Relaxed point defects in Zn2AlO2N (Cmc21)

Each is one defect in a periodic cell, named by the atoms that it adds and removes. Nearby atoms may have rearranged, and its site needn't be the most stable one. Unless it was free, the lattice is the bulk crystal's, which may come from another functional.

One interstitial N atom (Al12N13O24Zn24, charge -3), relaxed in r2SCAN:
73
Lattice="-9.4798 0 0 -4.7399 -8.3336 0 0 0 10.2434" pbc="T T T"
Al -6.313 -3.702 0.048
Al -9.485 -3.702 0.08
Zn -7.883 -0.893 0.14
N -3.164 -3.855 1.853
N -9.502 -3.838 1.939
N -6.314 -3.841 1.915
O -1.609 -1.026 1.905
O -11.124 -6.318 1.974
O -7.998 -6.3 1.967
O -4.611 -6.268 1.952
O -4.783 -0.934 1.972
Zn -6.308 -7.393 2.099
O -7.903 -0.891 2.121
Zn -9.527 -7.397 2.459
Zn -3.189 -1.988 2.478
Al -11.082 -4.601 2.559
Al -7.915 -4.617 2.55
Al -4.724 -4.595 2.559
Zn -9.533 -1.962 2.565
Zn -6.311 -1.983 2.627
Zn -12.667 -7.365 2.692
O -6.059 -7.397 4.025
O -9.714 -7.454 4.36
N -7.91 -4.571 4.444
N -11.069 -4.51 4.435
N -4.747 -4.509 4.437
O -3.193 -2.098 4.461
O -9.535 -1.991 4.644
O -6.309 -2.02 4.639
O -12.645 -7.448 4.663
Zn -7.835 -6.549 4.874
Zn -4.786 -6.382 5.034
Zn -1.679 -0.782 4.956
Zn -11.064 -6.35 5.121
Al -9.486 -3.765 5.119
Al -6.332 -3.771 5.12
Al -3.169 -3.754 5.095
Zn -7.887 -0.98 5.178
Zn -4.554 -0.825 5.269
N -7.69 -8.096 6.033
N -6.346 -3.874 6.988
N -9.462 -3.849 6.998
N -3.149 -3.828 6.979
O -4.74 -6.343 7.126
O -11.013 -6.348 7.162
O -7.948 -0.924 7.153
Zn -6.403 -7.458 7.348
O -4.909 -1.052 7.283
Zn -9.285 -7.489 7.565
Al -4.749 -4.587 7.65
Zn -3.143 -1.898 7.613
Zn -12.62 -7.399 7.679
Al -11.045 -4.593 7.672
Zn -6.433 -2.056 7.741
Al -7.897 -4.526 7.795
Zn -9.45 -2.04 7.779
O -7.847 -6.244 7.888
O -1.485 -0.946 8.013
N -4.758 -4.463 9.522
N -11.05 -4.456 9.552
O -12.632 -7.429 9.658
O -9.539 -7.439 9.689
N -7.906 -4.328 9.66
O -3.245 -2.038 9.744
O -6.343 -1.972 9.776
O -9.385 -1.992 9.863
Zn -7.927 -6.299 10.016
Zn -1.596 -0.95 10.067
O -6.305 -7.353 10.215
Zn -11.055 -6.335 10.183
Zn -4.701 -6.311 10.165
Al -3.175 -3.741 10.23
Zn -4.744 -0.925 10.237

One interstitial N atom (Al12N13O24Zn24, charge +2, atomic moments summing to 0.7 μB), loosely relaxed in r2SCAN:
73
Lattice="-9.4798 0 0 -4.7399 -8.3336 0 0 0 10.2434" pbc="T T T"
Zn -11.06 -6.376 0.02
Al -9.503 -3.763 0.022
Al -6.314 -3.788 0.043
Al -3.126 -3.761 0.026
Zn -7.893 -6.442 0.063
Zn -4.739 -6.446 0.063
Zn -7.943 -0.962 0.072
Zn -4.656 -0.956 0.071
Zn -1.566 -0.99 0.084
N -9.5 -3.853 1.875
N -6.326 -3.839 1.936
N -3.141 -3.843 1.879
O -11.077 -6.356 2.047
O -7.954 -0.888 2.017
O -4.689 -0.89 2.016
O -7.903 -6.374 2.059
O -4.756 -6.366 2.061
O -1.58 -0.93 2.051
Zn -6.322 -1.89 2.378
Al -7.946 -4.632 2.518
Al -4.699 -4.621 2.512
Zn -9.503 -7.395 2.643
Al -11.064 -4.61 2.574
Zn -9.492 -2.009 2.58
Zn -3.151 -2.003 2.595
Zn -12.648 -7.396 2.651
Zn -6.326 -7.429 2.652
N -11.065 -4.511 4.447
N -7.916 -4.503 4.401
N -4.737 -4.493 4.4
O -6.318 -1.855 4.392
O -12.665 -7.406 4.624
O -9.472 -7.412 4.615
O -6.323 -7.444 4.627
Al -6.332 -3.614 4.554
O -9.465 -2.02 4.62
O -3.154 -2.015 4.632
Zn -11.063 -6.361 5.117
Zn -7.884 -6.348 5.109
Zn -4.772 -6.336 5.109
Al -9.487 -3.765 5.112
Al -3.162 -3.762 5.117
Zn -7.908 -0.932 5.121
Zn -4.719 -0.936 5.125
Zn -1.565 -0.965 5.179
N -6.235 -3.306 6.559
N -9.474 -3.912 6.996
N -3.173 -3.91 7.002
O -7.927 -0.951 7.123
O -4.693 -0.933 7.123
O -11.077 -6.389 7.169
O -7.912 -6.437 7.168
O -4.758 -6.424 7.174
O -1.572 -0.985 7.156
N -6.324 -4.233 7.322
Zn -12.644 -7.445 7.738
Zn -9.507 -7.434 7.743
Al -11.064 -4.64 7.675
Zn -9.494 -2.056 7.681
Zn -3.141 -2.05 7.676
Zn -6.338 -7.499 7.764
Al -8.13 -4.817 7.832
Al -4.51 -4.811 7.858
Zn -6.305 -1.585 7.868
N -11.055 -4.53 9.544
N -7.904 -4.555 9.627
N -4.721 -4.558 9.648
O -12.629 -7.466 9.701
O -9.488 -7.459 9.707
O -6.319 -7.478 9.73
O -9.471 -2.037 9.705
O -3.138 -2.037 9.702
O -6.301 -2.034 9.751

One interstitial N atom (Al12N13O24Zn24, charge -2, atomic moments summing to 0.8 μB), relaxed in r2SCAN:
73
Lattice="-9.4798 0 0 -4.7399 -8.3336 0 0 0 10.2434" pbc="T T T"
Al -6.318 -3.71 0.025
Al -9.487 -3.718 0.057
Zn -7.866 -0.914 0.128
Zn -4.751 -0.934 0.06
N -9.502 -3.852 1.918
N -3.17 -3.868 1.859
N -6.316 -3.837 1.898
O -1.588 -1.027 1.918
O -11.127 -6.328 2.013
O -7.995 -6.304 1.985
O -4.645 -6.292 1.968
O -4.768 -0.923 2.023
Zn -6.331 -7.403 2.088
O -7.879 -0.896 2.108
Zn -9.527 -7.387 2.501
Al -7.911 -4.611 2.542
Zn -9.49 -1.98 2.521
Zn -3.176 -2.002 2.474
Al -11.083 -4.601 2.564
Al -4.735 -4.604 2.556
Zn -6.298 -1.992 2.637
Zn -12.678 -7.378 2.688
O -6.102 -7.399 4.043
O -9.648 -7.403 4.43
N -11.067 -4.507 4.438
N -7.896 -4.55 4.441
N -4.749 -4.513 4.434
O -3.159 -2.099 4.461
O -9.457 -2.016 4.61
O -12.652 -7.453 4.659
O -6.258 -2.003 4.651
Zn -7.841 -6.483 4.88
Zn -1.548 -0.888 4.852
Zn -4.787 -6.381 5.032
Zn -11.083 -6.346 5.121
Al -9.479 -3.775 5.117
Al -6.319 -3.755 5.121
Al -3.172 -3.757 5.091
Zn -7.837 -0.978 5.181
Zn -4.471 -0.801 5.244
N -7.448 -8.105 5.882
N -6.356 -3.86 6.993
N -9.487 -3.837 6.993
N -3.176 -3.825 6.977
O -4.779 -6.342 7.12
O -11.102 -6.33 7.169
O -7.923 -0.925 7.157
O -4.813 -0.938 7.233
Zn -6.424 -7.443 7.398
Zn -12.692 -7.406 7.705
Al -11.071 -4.576 7.674
Al -4.766 -4.591 7.651
Zn -6.355 -2.015 7.698
Zn -3.155 -1.956 7.68
Zn -9.524 -7.414 7.751
O -7.969 -6.29 7.752
Al -7.923 -4.544 7.767
Zn -9.46 -2.018 7.754
O -1.531 -0.938 8.003
N -11.064 -4.459 9.55
N -4.759 -4.476 9.521
N -7.907 -4.368 9.627
O -12.645 -7.435 9.677
O -6.323 -1.975 9.738
O -9.569 -7.43 9.77
O -9.381 -2.004 9.838
O -3.257 -2.038 9.767
Zn -7.945 -6.302 10.047
Zn -1.587 -0.961 10.07
O -6.331 -7.359 10.175
Zn -11.103 -6.315 10.239
Zn -4.72 -6.318 10.174
Al -3.185 -3.749 10.241

One interstitial Zn atom (Al12N12O24Zn25, charge +2), loosely relaxed in r2SCAN:
73
Lattice="-9.4798 0 0 -4.7399 -8.3336 0 0 0 10.2434" pbc="T T T"
Zn -7.903 -6.327 0.04
Zn -11.091 -6.319 0.056
Zn -4.707 -6.319 0.059
Zn -4.734 -0.975 0.13
Zn -1.557 -0.974 0.132
N -9.489 -3.847 1.808
N -6.313 -3.847 1.809
N -3.162 -3.862 1.852
O -7.9 -0.888 1.972
O -4.757 -6.35 2.079
O -11.068 -6.349 2.077
O -7.915 -6.337 2.092
O -4.742 -0.919 2.115
O -1.577 -0.918 2.113
Al -11.054 -4.588 2.534
Al -7.901 -4.554 2.478
Al -4.748 -4.589 2.536
Zn -9.435 -2.007 2.471
Zn -6.367 -2.007 2.472
Zn -3.159 -2.026 2.532
Zn -12.652 -7.403 2.623
Zn -9.5 -7.39 2.607
Zn -6.331 -7.39 2.606
N -11.05 -4.494 4.411
N -4.747 -4.49 4.413
N -7.9 -4.397 4.351
O -9.391 -2.017 4.528
O -6.392 -2.014 4.53
O -12.642 -7.416 4.603
O -3.143 -1.988 4.606
O -9.402 -7.467 4.673
O -6.4 -7.462 4.67
Zn -7.904 -6.179 4.86
Zn -4.846 -1.066 4.955
Zn -1.445 -1.054 4.967
Zn -11.056 -6.344 5.11
Zn -4.746 -6.341 5.111
Al -3.157 -3.76 5.094
Al -9.479 -3.737 5.084
Al -6.32 -3.736 5.084
Zn -7.895 -0.916 5.185
Zn -7.904 -8.152 6.24
N -9.483 -3.839 6.956
N -6.323 -3.839 6.956
N -3.162 -3.846 6.963
O -11.09 -6.337 7.135
O -4.748 -6.336 7.137
O -4.673 -0.828 7.098
O -1.649 -0.825 7.099
O -7.917 -6.407 7.189
O -7.901 -0.899 7.155
Al -11.064 -4.589 7.65
Al -7.903 -4.604 7.641
Al -4.74 -4.588 7.65
Zn -12.662 -7.381 7.745
Zn -9.481 -1.99 7.655
Zn -6.323 -1.99 7.654
Zn -3.164 -2.079 7.758
Zn -9.666 -7.337 7.949
Zn -6.174 -7.331 7.957
N -11.064 -4.503 9.52
N -7.897 -4.509 9.511
N -4.732 -4.504 9.52
O -12.641 -7.409 9.712
O -9.485 -1.984 9.674
O -6.287 -1.986 9.673
O -3.146 -1.99 9.741
O -9.491 -7.439 9.846
O -6.312 -7.437 9.854
Al -3.158 -3.76 10.224
Al -9.482 -3.746 10.181
Al -6.312 -3.747 10.183
Zn -7.884 -0.938 10.237

One interstitial Zn atom (Al12N12O24Zn25, charge +1, atomic moments summing to 0.7 μB), relaxed in r2SCAN:
73
Lattice="-9.4798 0 0 -4.7399 -8.3336 0 0 0 10.2434" pbc="T T T"
Zn -7.902 -6.323 0.03
Zn -7.885 -0.935 0.002
Zn -11.095 -6.313 0.052
Zn -4.704 -6.312 0.052
Zn -4.737 -0.97 0.108
Zn -1.556 -0.967 0.104
N -9.492 -3.851 1.818
N -6.311 -3.851 1.817
N -3.161 -3.86 1.844
O -7.901 -0.893 1.979
O -11.075 -6.344 2.065
O -7.91 -6.333 2.077
O -4.748 -6.345 2.066
O -4.745 -0.924 2.084
O -1.576 -0.926 2.079
Al -11.061 -4.59 2.536
Al -7.901 -4.557 2.484
Al -4.741 -4.59 2.535
Zn -9.445 -2.005 2.482
Zn -6.359 -2.005 2.482
Zn -3.161 -2.018 2.529
Zn -12.651 -7.404 2.627
Zn -9.502 -7.395 2.589
Zn -6.321 -7.4 2.589
N -11.05 -4.495 4.411
N -4.75 -4.494 4.41
N -7.899 -4.415 4.359
O -9.406 -2.02 4.534
O -6.382 -2.016 4.534
O -9.448 -7.452 4.624
O -6.358 -7.454 4.625
O -12.643 -7.419 4.602
O -3.149 -2.016 4.577
Zn -7.901 -6.218 4.856
Zn -4.832 -1.052 4.991
Zn -1.47 -1.049 5.004
Zn -11.059 -6.348 5.11
Zn -4.745 -6.347 5.11
Al -3.16 -3.766 5.085
Al -9.479 -3.742 5.086
Al -6.319 -3.739 5.086
Zn -7.896 -0.92 5.183
Zn -7.901 -8.149 6.273
N -9.478 -3.844 6.959
N -6.325 -3.842 6.958
N -3.162 -3.844 6.957
O -11.094 -6.326 7.142
O -4.735 -6.327 7.142
O -4.698 -0.841 7.132
O -1.619 -0.84 7.138
O -7.915 -6.395 7.229
O -7.9 -0.904 7.154
Al -11.066 -4.582 7.648
Al -4.739 -4.582 7.647
Zn -12.656 -7.389 7.742
Al -7.901 -4.6 7.651
Zn -9.478 -1.99 7.658
Zn -6.322 -1.989 7.658
Zn -3.163 -2.069 7.752
Zn -9.663 -7.336 7.945
Zn -6.17 -7.329 7.95
N -11.062 -4.494 9.518
N -7.899 -4.497 9.521
N -4.735 -4.493 9.517
O -12.641 -7.408 9.713
O -9.478 -1.989 9.684
O -6.297 -1.99 9.684
O -3.148 -1.993 9.741
O -9.497 -7.427 9.851
O -6.306 -7.423 9.856
Al -3.158 -3.756 10.221
Al -9.483 -3.743 10.192
Al -6.314 -3.744 10.191

One interstitial Al atom (Al13N12O24Zn24, charge +3), loosely relaxed in r2SCAN:
73
Lattice="-9.4798 0 0 -4.7399 -8.3336 0 0 0 10.2434" pbc="T T T"
Zn -10.967 -6.317 0.014
Zn -7.848 -6.33 0.001
Zn -1.566 -0.951 0.043
Zn -4.902 -6.259 0.13
Zn -7.892 -1.085 0.124
Zn -4.696 -0.987 0.062
N -9.457 -3.874 1.793
N -6.298 -3.902 1.83
N -3.167 -3.865 1.832
O -7.849 -6.353 2.014
O -4.7 -0.943 2.021
O -1.594 -0.896 2.011
Zn -12.636 -7.382 2.128
O -4.767 -6.362 2.115
O -11.01 -6.349 2.128
O -7.889 -0.966 2.22
Zn -9.37 -7.436 2.522
Al -7.886 -4.608 2.523
Al -11.046 -4.548 2.479
Zn -9.601 -2.068 2.467
Zn -6.198 -2.086 2.464
Zn -3.128 -2.028 2.541
Al -4.727 -4.611 2.572
Zn -6.331 -7.421 2.695
Zn -7.914 -1.062 4.346
N -7.891 -4.494 4.397
N -4.711 -4.55 4.441
N -11.052 -4.43 4.358
O -9.398 -7.447 4.528
O -9.521 -2.022 4.542
O -6.252 -2.03 4.529
Zn -10.921 -6.285 4.551
O -3.108 -2.018 4.586
O -6.226 -7.439 4.654
O -12.371 -7.579 4.993
Zn -4.649 -0.987 5.03
Zn -7.833 -6.342 5.084
Al -9.465 -3.754 5.086
Al -6.303 -3.767 5.077
Al -3.152 -3.762 5.091
Zn -4.641 -6.388 5.163
Zn -1.553 -0.953 5.187
Al -11.531 -8.042 6.493
O -5.274 -0.59 6.897
N -9.513 -3.864 6.961
N -3.169 -3.882 6.96
N -6.336 -3.834 6.953
O -7.916 -6.337 7.116
O -4.786 -6.341 7.192
O -1.61 -0.912 7.162
O -11.2 -6.5 7.318
O -7.923 -0.701 7.413
Al -11.08 -4.681 7.638
Al -7.912 -4.591 7.634
Al -4.767 -4.582 7.649
Zn -9.464 -1.993 7.622
Zn -6.382 -7.396 7.72
Zn -6.367 -2.078 7.743
Zn -2.967 -2.135 7.718
Zn -9.358 -7.328 7.879
Zn -13.058 -7.27 8.325
N -11.065 -4.52 9.512
N -7.888 -4.506 9.501
N -4.739 -4.512 9.519
O -6.294 -7.446 9.69
O -9.468 -2.002 9.685
O -6.294 -2.007 9.734
O -3.144 -2.014 9.671
O -9.439 -7.456 9.789
O -12.646 -7.452 10.165
Al -9.473 -3.766 10.167
Al -6.316 -3.773 10.21
Al -3.164 -3.773 10.208

O in place of one Zn atom (Al12N12O25Zn23, charge +2), loosely relaxed in r2SCAN:
72
Lattice="-9.4798 0 0 -4.7399 -8.3336 0 0 0 10.2434" pbc="T T T"
Zn -7.914 -0.899 0.02
Zn -1.521 -0.888 0.005
Al -6.55 -3.64 0.13
Al -2.926 -3.636 0.119
Zn -4.728 -0.901 0.063
N -9.482 -3.844 1.848
N -6.303 -3.85 1.931
N -3.179 -3.843 1.922
O -11.065 -6.347 2.019
O -7.926 -6.348 2.019
O -7.898 -0.934 1.981
O -4.741 -0.899 2.026
O -1.573 -0.93 1.973
O -4.754 -6.327 2.376
Zn -12.635 -7.42 2.55
Zn -9.497 -7.393 2.636
Zn -6.358 -7.42 2.551
Al -11.029 -4.63 2.563
Al -7.935 -4.63 2.565
Zn -9.48 -1.987 2.553
Zn -6.316 -1.937 2.563
Zn -3.161 -1.928 2.557
Al -4.74 -4.589 2.696
N -11.04 -4.495 4.415
N -7.915 -4.496 4.416
O -12.575 -7.462 4.548
O -6.387 -7.466 4.551
O -9.482 -7.417 4.6
N -4.739 -4.472 4.637
O -9.468 -1.992 4.586
O -6.315 -1.961 4.571
O -3.15 -1.959 4.565
Zn -4.741 -6.506 4.876
Zn -11.056 -6.351 5.12
Zn -7.904 -6.353 5.12
Al -9.478 -3.733 5.114
Al -6.411 -3.67 5.083
Al -3.067 -3.668 5.078
Zn -7.901 -0.933 5.189
Zn -4.734 -0.918 5.19
Zn -1.557 -0.941 5.19
Al -4.74 -4.639 6.834
O -4.749 -6.385 7.017
N -9.479 -3.843 6.989
N -6.357 -3.814 6.969
N -3.124 -3.811 6.965
O -11.074 -6.331 7.149
O -7.91 -6.335 7.148
O -7.895 -0.909 7.161
O -4.738 -0.905 7.165
O -1.578 -0.914 7.163
Zn -12.67 -7.375 7.707
Zn -9.495 -7.381 7.733
Zn -6.316 -7.376 7.698
Al -11.055 -4.599 7.655
Al -7.905 -4.602 7.659
Zn -9.476 -1.986 7.661
Zn -6.312 -1.972 7.673
Zn -3.167 -1.971 7.675
N -11.047 -4.504 9.541
N -7.903 -4.507 9.546
O -12.535 -7.45 9.634
O -6.418 -7.44 9.625
O -9.479 -7.415 9.705
O -9.46 -2.005 9.707
O -6.27 -2.034 9.73
O -3.182 -2.023 9.728
N -4.694 -4.898 9.954
Zn -11.058 -6.367 10.24
Zn -7.895 -6.369 10.24
O -4.724 -6.047 10.223
Al -9.474 -3.739 10.227

O in place of one Zn atom (Al12N12O25Zn23, charge -2), relaxed in r2SCAN:
72
Lattice="-9.4798 0 0 -4.7399 -8.3336 0 0 0 10.2434" pbc="T T T"
Al -6.28 -3.828 0.029
Zn -4.71 -0.952 0.024
Zn -7.866 -0.955 0.056
Zn -1.52 -0.962 0.063
O -5.14 -5.305 0.214
N -9.491 -3.862 1.845
N -3.152 -3.868 1.812
N -6.38 -3.766 1.913
O -11.063 -6.353 2.042
O -7.91 -6.334 2.041
O -7.907 -0.931 2.045
O -4.729 -0.905 2.026
O -1.597 -0.973 2.052
Al -4.782 -4.678 2.36
O -4.786 -6.438 2.503
Al -11.07 -4.609 2.526
Al -7.909 -4.587 2.547
Zn -9.471 -2.012 2.543
Zn -3.193 -2.04 2.541
Zn -6.378 -7.454 2.597
Zn -12.648 -7.412 2.559
Zn -9.48 -7.389 2.599
Zn -6.315 -1.961 2.582
N -11.058 -4.491 4.401
N -7.905 -4.498 4.418
N -4.741 -4.428 4.355
O -12.595 -7.452 4.6
O -6.377 -7.467 4.625
O -9.482 -7.43 4.583
O -9.457 -2.004 4.585
O -6.312 -1.967 4.619
O -3.153 -1.983 4.579
Zn -4.747 -6.341 4.89
Zn -11.065 -6.347 5.116
Zn -7.901 -6.348 5.122
Al -9.478 -3.75 5.093
Al -6.307 -3.735 5.065
Al -3.176 -3.741 5.06
Zn -1.561 -0.965 5.173
Zn -7.892 -0.935 5.205
Zn -4.725 -0.934 5.194
N -6.32 -3.846 6.943
N -3.146 -3.839 6.939
N -9.472 -3.852 6.961
O -7.919 -6.351 7.141
O -4.743 -6.361 7.056
O -11.061 -6.349 7.143
O -1.558 -0.942 7.127
O -7.89 -0.928 7.167
O -4.74 -0.903 7.172
Al -11.052 -4.604 7.641
Al -7.887 -4.606 7.648
Al -4.731 -4.636 7.562
Zn -6.284 -7.397 7.744
Zn -9.469 -2.004 7.68
Zn -6.316 -2.017 7.731
Zn -3.148 -1.99 7.67
Zn -12.7 -7.382 7.798
Zn -9.488 -7.384 7.814
N -4.638 -4.317 9.405
N -11.009 -4.507 9.513
N -7.871 -4.504 9.515
O -6.5 -7.605 9.605
O -12.483 -7.529 9.673
O -9.44 -2.032 9.717
O -3.115 -2.002 9.695
O -9.458 -7.414 9.77
O -6.289 -2.041 9.751
Zn -11.093 -6.362 10.224
Zn -7.767 -6.355 10.222
Al -9.436 -3.776 10.21
Al -3.076 -3.734 10.198

O in place of one Zn atom (Al12N12O25Zn23, charge -4), loosely relaxed in r2SCAN:
72
Lattice="-9.4798 0 0 -4.7399 -8.3336 0 0 0 10.2434" pbc="T T T"
Zn -7.961 -6.465 0.044
Al -9.481 -3.769 0.022
Zn -1.63 -0.938 0.061
O -6.011 -1.818 0.324
N -3.145 -3.831 1.838
N -9.492 -3.854 1.898
N -6.323 -3.924 1.885
O -11.061 -6.317 2.044
O -4.74 -6.336 2.023
O -7.897 -6.376 2.116
O -7.949 -0.885 2.135
O -1.58 -0.874 2.067
Zn -6.206 -1.95 2.273
Al -7.888 -4.607 2.529
Al -4.736 -4.579 2.505
Zn -9.483 -1.991 2.523
Zn -3.149 -1.984 2.524
Zn -12.638 -7.374 2.55
Al -11.06 -4.579 2.559
Zn -6.309 -7.375 2.683
Zn -9.494 -7.33 2.674
O -4.669 -0.868 2.768
N -11.021 -4.481 4.433
N -7.891 -4.484 4.399
N -4.658 -4.484 4.369
O -12.606 -7.331 4.534
O -9.467 -1.992 4.578
O -3.01 -2.009 4.646
O -6.278 -7.399 4.668
O -9.43 -7.275 4.706
O -6.312 -2.013 4.66
Zn -4.671 -0.905 4.893
Al -6.278 -3.764 5.011
Zn -7.868 -0.895 4.962
Al -9.436 -3.723 5.129
Al -3.107 -3.728 5.117
Zn -11.035 -6.308 5.181
Zn -4.697 -6.298 5.157
Zn -7.851 -6.258 5.262
Zn -1.501 -0.929 5.275
N -6.201 -3.978 6.816
O -7.904 -0.742 6.902
N -9.433 -3.793 7.003
N -3.095 -3.838 6.982
O -4.63 -0.851 6.97
O -11.008 -6.313 7.195
O -4.675 -6.346 7.182
O -1.475 -0.872 7.229
O -7.861 -6.245 7.258
Zn -6.208 -1.932 7.275
Al -4.689 -4.579 7.641
Al -10.992 -4.56 7.697
Zn -3.129 -1.944 7.7
Zn -12.575 -7.387 7.763
Zn -9.404 -7.421 7.826
Zn -6.313 -7.337 7.779
Al -7.778 -4.346 7.833
Zn -9.248 -1.938 7.795
O -7.302 -2.616 8.643
N -4.77 -4.429 9.507
N -11.072 -4.511 9.566
O -3.042 -2.021 9.641
O -12.68 -7.438 9.733
O -9.507 -7.446 9.734
N -7.942 -4.649 9.714
O -6.288 -7.421 9.755
O -9.502 -1.985 9.862
Al -6.393 -3.522 10.148
Zn -11.023 -6.392 10.2
Zn -4.766 -6.272 10.217
Al -3.179 -3.682 10.189
Zn -7.702 -1.023 10.213

O in place of one Zn atom (Al12N12O25Zn23, charge +1, atomic moments summing to 0.8 μB), loosely relaxed in r2SCAN:
72
Lattice="-9.4798 0 0 -4.7399 -8.3336 0 0 0 10.2434" pbc="T T T"
Zn -7.924 -0.927 0.019
Zn -1.536 -0.93 0.01
Al -6.496 -3.677 0.101
Al -2.978 -3.676 0.101
Zn -4.732 -0.905 0.053
N -9.477 -3.847 1.851
N -6.306 -3.837 1.934
N -3.17 -3.832 1.934
O -11.063 -6.339 2.029
O -7.918 -6.343 2.03
O -7.905 -0.929 1.993
O -4.739 -0.894 2.025
O -1.567 -0.928 1.989
O -4.75 -6.311 2.385
Zn -12.637 -7.412 2.538
Zn -6.344 -7.413 2.538
Zn -9.479 -1.993 2.548
Zn -6.321 -1.936 2.547
Zn -3.155 -1.931 2.547
Zn -9.494 -7.385 2.627
Al -11.032 -4.616 2.559
Al -7.924 -4.62 2.56
Al -4.738 -4.573 2.685
N -11.038 -4.495 4.416
N -7.914 -4.498 4.417
O -12.575 -7.461 4.546
O -6.384 -7.467 4.547
O -9.481 -7.419 4.595
N -4.736 -4.468 4.636
O -9.466 -1.997 4.586
O -6.315 -1.961 4.569
O -3.15 -1.959 4.568
Zn -4.74 -6.502 4.876
Zn -11.055 -6.352 5.122
Zn -7.901 -6.356 5.122
Al -9.476 -3.738 5.115
Al -6.41 -3.67 5.079
Al -3.064 -3.669 5.079
Zn -7.901 -0.931 5.188
Zn -4.735 -0.919 5.186
Zn -1.555 -0.941 5.187
Al -4.738 -4.645 6.836
O -4.747 -6.39 7.012
N -9.476 -3.852 6.988
N -6.357 -3.82 6.965
N -3.121 -3.818 6.964
O -11.073 -6.337 7.143
O -7.905 -6.342 7.144
O -7.9 -0.918 7.148
O -1.575 -0.925 7.147
O -4.741 -0.909 7.159
Zn -12.675 -7.382 7.744
Zn -9.493 -7.384 7.748
Zn -6.304 -7.39 7.738
Al -11.052 -4.607 7.665
Al -7.903 -4.612 7.668
Zn -9.477 -1.993 7.663
Zn -6.318 -1.974 7.679
Zn -3.163 -1.973 7.678
N -11.053 -4.513 9.547
O -12.497 -7.503 9.639
O -6.454 -7.508 9.635
N -7.899 -4.517 9.55
O -9.479 -7.416 9.715
O -9.466 -2.029 9.704
O -6.273 -2.043 9.726
O -3.194 -2.043 9.721
N -4.728 -4.671 9.954
Zn -11.076 -6.377 10.235
Zn -7.872 -6.385 10.236
O -4.741 -5.856 10.229
Al -9.475 -3.762 10.225

O in place of one Zn atom (Al12N12O25Zn23, charge -1, atomic moments summing to 0.7 μB), loosely relaxed in r2SCAN:
72
Lattice="-9.4798 0 0 -4.7399 -8.3336 0 0 0 10.2434" pbc="T T T"
Al -2.985 -3.706 0.006
Al -6.509 -3.779 0.133
Zn -7.863 -0.952 0.053
Zn -4.707 -0.958 0.059
Zn -1.508 -0.915 0.06
N -3.178 -3.86 1.842
N -9.502 -3.852 1.863
O -11.07 -6.352 2.04
O -7.946 -6.34 2.045
N -6.391 -3.808 1.967
O -7.899 -0.937 2.036
O -4.747 -0.919 2.045
O -1.59 -0.948 2.042
O -4.776 -6.373 2.34
Zn -12.675 -7.405 2.541
Zn -6.356 -7.411 2.544
Al -11.073 -4.616 2.54
Al -4.776 -4.629 2.515
Zn -3.172 -2.003 2.547
Zn -9.506 -7.401 2.627
Al -7.946 -4.613 2.59
Zn -9.481 -1.998 2.551
Zn -6.329 -1.964 2.617
N -11.05 -4.502 4.404
N -7.908 -4.511 4.448
N -4.732 -4.445 4.427
O -12.604 -7.456 4.571
O -6.362 -7.456 4.571
O -9.486 -7.445 4.605
O -9.458 -2.004 4.591
O -6.311 -1.985 4.639
O -3.138 -1.979 4.574
Zn -4.742 -6.376 4.935
Zn -11.069 -6.358 5.116
Zn -7.898 -6.368 5.125
Al -9.479 -3.75 5.106
Al -6.325 -3.743 5.093
Al -3.136 -3.725 5.062
Zn -4.714 -0.951 5.201
Zn -7.894 -0.932 5.203
Zn -1.552 -0.942 5.176
N -3.096 -3.827 6.922
O -4.729 -6.393 7.027
N -6.315 -3.871 6.977
N -9.457 -3.848 6.971
O -11.062 -6.355 7.145
O -7.913 -6.362 7.15
O -1.545 -0.92 7.137
O -7.869 -0.939 7.17
O -4.723 -0.932 7.179
Al -4.686 -4.649 7.409
Al -11.026 -4.611 7.643
Al -7.896 -4.624 7.667
Zn -9.463 -2.001 7.677
Zn -6.298 -2.027 7.702
Zn -3.117 -1.991 7.672
Zn -12.679 -7.398 7.797
Zn -9.489 -7.405 7.774
Zn -6.282 -7.386 7.78
N -4.36 -4.502 9.258
N -10.996 -4.517 9.518
N -7.955 -4.518 9.539
O -12.515 -7.523 9.684
O -9.498 -7.45 9.739
O -6.476 -7.531 9.654
O -9.444 -2.019 9.723
O -3.118 -2.006 9.713
O -6.247 -2.12 9.751
O -5.256 -5.048 10.119
Zn -11.105 -6.371 10.23
Zn -7.869 -6.386 10.226
Al -9.477 -3.757 10.234
